Relaxed surfaces of MgCa5Zn8N8O2 (R-3m)

Miller indices refer to the conventional cell with roughly a = 3.4 Å, c = 87.5 Å. A slab's termination, or an adsorbate's site, needn't be the most stable one. Unless it was free, the lattice is the bulk crystal's, which may come from another functional.

A (0001) slab (5 Ca, 1 Mg, 8 N, 2 O and 8 Zn atoms), relaxed in r2SCAN with the first 15 atoms held:
24
Lattice="3.4068 0 0 -1.7034 2.9504 0 0 0 42.505" pbc="T T F"
Zn 0 0 13.085
N 0 1.967 13.692
Ca 1.703 0.983 15.26
N 0 0 16.828
Zn 0 1.967 17.434
Zn 0 0 19.104
N 0 1.967 19.713
Ca 1.703 0.983 21.279
O 0 0 22.661
Ca 0 1.967 24.04
O 1.703 0.983 25.42
Ca 0 0 26.801
N 0 1.967 28.368
Zn 1.703 0.983 28.976
Zn 0 1.967 30.647
Zn 0 0 7.575
N 0 1.967 8.101
Mg 1.703 0.983 9.458
N 0 0 10.798
Zn 0 1.967 11.407
N 1.703 0.983 31.251
Ca 0 0 32.818
N 0 1.967 34.413
Zn 1.703 0.983 34.935

A (1 0 -1 28) slab (25 Ca, 5 Mg, 40 N, 10 O and 40 Zn atoms), relaxed in r2SCAN with the first 40 atoms held:
120
Lattice="3.4068 0 0 0 40.1089 0 0 0 25.2524" pbc="T T F"
Zn 0 22.95 10.726
O 1.703 30.126 10.713
Ca 0 20.019 10.789
Zn 0 17.088 10.852
Ca 0 28.447 10.946
Zn 0 25.515 11.009
N 1.703 18.204 11.15
N 1.703 26.633 11.307
N 0 39.002 11.8
N 0 7.322 11.957
Zn 1.703 0.011 12.098
Ca 1.703 37.188 12.161
Ca 1.703 5.507 12.319
Zn 1.703 8.438 12.256
Zn 1.703 2.576 12.381
N 0 15.421 12.425
O 0 35.508 12.394
Zn 1.703 11.008 12.534
Mg 1.703 13.776 12.626
N 0 23.86 12.573
Ca 1.703 33.83 12.626
N 0 3.692 12.68
Zn 1.703 16.543 12.718
N 0 12.13 12.827
Ca 1.703 22.045 12.934
Zn 1.703 24.976 12.872
O 0 32.152 12.858
Zn 1.703 19.113 12.997
Ca 1.703 30.472 13.092
Zn 1.703 27.541 13.155
N 0 20.23 13.295
N 0 28.658 13.452
N 1.703 0.919 13.945
N 1.703 9.348 14.102
Zn 0 2.036 14.243
Ca 0 39.214 14.306
Zn 0 10.464 14.401
Zn 0 4.602 14.526
Ca 0 7.532 14.464
O 1.703 37.534 14.539
N 0 34.829 7.648
Zn 1.703 35.828 7.747
Ca 1.703 1.469 7.779
N 0 3.194 7.781
Ca 1.703 33.082 7.777
Zn 1.703 4.214 7.914
O 0 31.396 8.162
Zn 1.703 38.743 8.273
N 0 39.755 8.304
Zn 1.703 7.184 8.411
N 0 11.427 8.382
Zn 1.703 12.458 8.41
N 0 19.743 8.425
Ca 1.703 29.817 8.373
Mg 1.703 9.946 8.452
Ca 1.703 18.039 8.466
Zn 1.703 20.761 8.547
N 0 8.177 8.563
O 0 28.092 8.634
Ca 1.703 26.516 8.761
Zn 1.703 15.212 8.9
N 0 16.176 8.971
Zn 1.703 23.65 9.012
N 0 24.643 9.105
N 1.703 37.047 9.533
N 1.703 5.398 9.672
Ca 0 35.107 9.997
Zn 0 38.047 9.992
Ca 0 3.432 10.13
Zn 0 6.391 10.122
Zn 0 0.562 10.16
N 1.703 13.491 10.239
N 1.703 21.933 10.305
O 1.703 33.471 10.262
Zn 0 9.002 10.421
N 1.703 1.644 10.536
Mg 0 11.766 10.482
Ca 0 31.825 10.466
Zn 0 14.497 10.628
N 1.703 10.086 10.741
N 1.703 17.466 14.512
Zn 0 13.054 14.625
N 1.703 25.907 14.717
Mg 0 15.786 14.771
Zn 0 18.55 14.831
Ca 0 35.835 14.787
N 1.703 5.619 14.948
N 1.703 14.06 15.013
O 1.703 34.19 14.99
Zn 0 21.161 15.13
Ca 0 24.12 15.123
Zn 0 26.989 15.093
Zn 0 29.613 15.26
Ca 0 32.554 15.256
N 1.703 22.154 15.58
N 1.703 30.613 15.72
N 0 2.909 16.147
Zn 1.703 3.902 16.241
N 0 11.376 16.281
Zn 1.703 12.339 16.352
Ca 1.703 1.035 16.492
O 0 39.569 16.619
Zn 1.703 6.791 16.706
N 0 19.375 16.69
N 0 7.808 16.827
Ca 1.703 9.512 16.787
Zn 1.703 15.093 16.843
Mg 1.703 17.606 16.8
Zn 1.703 20.368 16.841
N 0 16.125 16.871
N 0 27.906 16.948
Ca 1.703 37.844 16.879
Zn 1.703 28.917 16.98
O 0 36.265 17.091
Zn 1.703 23.338 17.338
N 0 24.358 17.472
Ca 1.703 26.083 17.474
Zn 1.703 31.832 17.505
Ca 1.703 34.578 17.475
N 0 32.831 17.605

A (0001) slab (5 Ca, 1 Mg, 8 N, 2 O and 8 Zn atoms), relaxed in r2SCAN with the first 16 atoms held:
24
Lattice="3.4068 0 0 -1.7034 2.9504 0 0 0 42.5114" pbc="T T F"
Ca 0 1.967 12.446
O 1.703 0.983 13.825
Ca 0 0 15.207
N 0 1.967 16.773
Zn 1.703 0.983 17.381
Zn 0 1.967 19.052
N 1.703 0.983 19.658
Ca 0 0 21.226
N 0 1.967 22.794
Zn 1.703 0.983 23.4
Zn 0 1.967 25.078
N 1.703 0.983 25.692
Mg 0 0 27.027
N 0 1.967 28.361
Zn 1.703 0.983 28.976
Zn 0 1.967 30.653
Zn 0 0 7.569
N 0 1.967 8.093
Ca 1.703 0.983 9.687
O 0 0 11.068
N 1.703 0.983 31.258
Ca 0 0 32.826
N 0 1.967 34.421
Zn 1.703 0.983 34.943

A (1 0 -1 10) slab (20 Ca, 4 Mg, 32 N, 8 O and 32 Zn atoms), relaxed in r2SCAN:
96
Lattice="3.4068 0 0 0 30.7758 0 0 0 27.6294" pbc="T T F"
Zn 0 17.204 7.8
N 1.703 18.29 8.055
N 0 15.28 8.296
Ca 0 19.994 8.29
Zn 1.703 23.71 8.652
Ca 0 7.634 8.752
Zn 1.703 15.562 8.935
N 1.703 21.672 9.066
O 1.703 8.995 9.187
N 0 24.678 9.17
Ca 0 10.742 9.697
Mg 1.703 26.227 9.743
Zn 0 29.745 9.675
Zn 0 22.344 9.917
N 1.703 30.763 10.047
Zn 1.703 18.075 10.06
O 1.703 12.188 10.216
N 0 27.727 10.225
Ca 0 1.801 10.349
Zn 1.703 5.49 10.445
Ca 0 13.877 10.452
N 0 6.547 10.834
N 1.703 3.537 10.986
N 1.703 15.713 11.025
N 0 18.803 10.972
Zn 1.703 28.486 11.026
Zn 0 24.585 11.196
Ca 1.703 20.569 11.413
Ca 1.703 8.382 11.507
Zn 0 16.656 11.595
Zn 0 4.261 11.829
O 0 9.953 11.919
N 0 22.381 11.953
N 1.703 25.433 11.956
Zn 1.703 0.073 12.102
Ca 1.703 11.63 12.451
Mg 0 26.985 12.516
Zn 1.703 23.269 12.644
N 0 0.895 12.864
O 0 13.259 12.897
Zn 0 18.811 13.018
N 1.703 28.605 13.007
Zn 0 6.561 13.086
Ca 1.703 14.892 13.304
Ca 1.703 2.636 13.4
Zn 0 29.549 13.612
N 0 4.469 13.827
N 1.703 7.44 13.792
N 0 16.736 13.838
N 1.703 19.707 13.803
Zn 1.703 25.403 14.018
Ca 0 21.54 14.23
Ca 0 9.284 14.325
Zn 1.703 17.615 14.543
Zn 1.703 5.365 14.611
N 0 26.347 14.622
O 1.703 10.917 14.732
N 1.703 23.281 14.765
Zn 0 0.907 14.986
Mg 1.703 27.967 15.113
Ca 0 12.546 15.178
Zn 0 24.103 15.528
N 1.703 1.795 15.676
O 1.703 14.223 15.71
N 0 29.519 15.673
Zn 1.703 19.915 15.8
Zn 1.703 7.52 16.035
Ca 0 15.794 16.123
Ca 0 3.607 16.216
Zn 1.703 30.367 16.434
N 0 8.463 16.605
N 0 20.639 16.643
Zn 0 26.466 16.603
N 1.703 5.374 16.657
N 1.703 17.629 16.796
Ca 1.703 10.299 17.177
Zn 0 18.686 17.185
Ca 1.703 22.376 17.281
O 0 11.988 17.414
N 1.703 27.225 17.404
Zn 0 6.101 17.569
N 0 24.189 17.582
Zn 1.703 1.832 17.713
Ca 1.703 13.434 17.933
Mg 0 28.725 17.887
Zn 1.703 25.207 17.955
O 0 15.181 18.443
N 1.703 30.273 18.459
N 0 2.504 18.563
Zn 0 8.614 18.694
Ca 1.703 16.542 18.877
Zn 0 0.467 18.977
Ca 1.703 4.182 19.34
N 1.703 8.897 19.334
N 0 5.886 19.575
Zn 1.703 6.972 19.829

A (0 1 -1 14) slab (20 Ca, 4 Mg, 32 N, 8 O and 32 Zn atoms), relaxed in r2SCAN with the first 38 atoms held:
96
Lattice="3.4068 0 0 0 32.2491 0 0 0 25.9806" pbc="T T F"
Zn 0 26.695 11.328
Zn 1.703 19.993 11.426
Ca 1.703 29.082 11.367
Ca 0 22.379 11.465
Zn 1.703 24.764 11.504
Zn 0 18.056 11.599
Zn 0 13.691 11.713
Mg 1.703 15.874 11.656
Ca 0 31.998 11.656
Zn 1.703 6.983 11.809
Ca 0 9.368 11.848
Ca 1.703 2.666 11.946
Zn 1.703 11.755 11.887
Zn 0 5.052 11.985
N 1.703 26.825 12.477
N 0 20.121 12.574
O 0 29.911 12.846
N 1.703 13.827 12.865
N 0 7.111 12.957
N 1.703 23.377 13.024
O 1.703 0.577 13.135
N 0 16.661 13.115
N 1.703 10.366 13.406
N 0 3.662 13.504
Zn 1.703 25.435 13.996
Ca 0 27.822 14.035
Zn 0 18.733 14.094
Ca 1.703 21.119 14.133
Zn 0 23.505 14.172
Mg 0 14.614 14.324
Zn 1.703 16.796 14.267
Ca 1.703 30.738 14.324
Zn 1.703 12.432 14.381
Zn 0 5.723 14.477
Ca 1.703 8.108 14.516
Ca 0 1.406 14.614
Zn 0 10.495 14.555
Zn 1.703 3.792 14.653
Zn 0 26.062 7.072
Zn 0 13.069 7.403
Zn 1.703 6.449 7.535
Zn 1.703 18.902 7.483
N 1.703 25.942 7.564
O 0 0.035 7.93
N 1.703 12.95 7.9
N 0 6.339 8.03
N 0 18.867 7.983
Ca 0 30.391 8.785
Ca 1.703 0.927 8.889
Ca 1.703 23.907 8.939
Zn 1.703 27.339 9.018
Zn 0 20.575 9.134
Ca 1.703 10.96 9.317
Zn 1.703 14.367 9.338
Ca 0 4.344 9.444
Mg 0 17.197 9.364
Zn 0 7.777 9.459
N 1.703 21.413 9.836
N 0 28.101 9.783
N 0 15.117 10.12
N 1.703 8.486 10.244
O 1.703 31.102 10.231
O 0 2.029 10.402
N 0 24.581 10.379
N 1.703 17.79 10.562
N 0 11.594 10.77
N 1.703 4.942 10.883
N 0 25.546 15.098
N 1.703 18.893 15.211
N 0 12.697 15.419
N 1.703 5.907 15.602
O 1.703 28.458 15.578
N 0 22.002 15.737
O 0 31.635 15.75
N 1.703 15.371 15.861
N 0 9.075 16.144
N 1.703 2.387 16.197
Zn 1.703 22.711 16.522
Ca 1.703 26.143 16.536
Mg 1.703 13.291 16.617
Zn 0 16.12 16.643
Ca 0 19.527 16.663
Zn 1.703 9.913 16.847
Zn 0 3.149 16.963
Ca 0 6.581 17.042
Ca 0 29.561 17.092
Ca 1.703 0.097 17.195
N 1.703 11.621 17.998
N 1.703 24.148 17.951
N 0 17.537 18.08
O 1.703 30.453 18.05
N 0 4.545 18.416
Zn 0 24.038 18.446
Zn 0 11.586 18.497
Zn 1.703 17.418 18.577
Zn 1.703 4.426 18.908
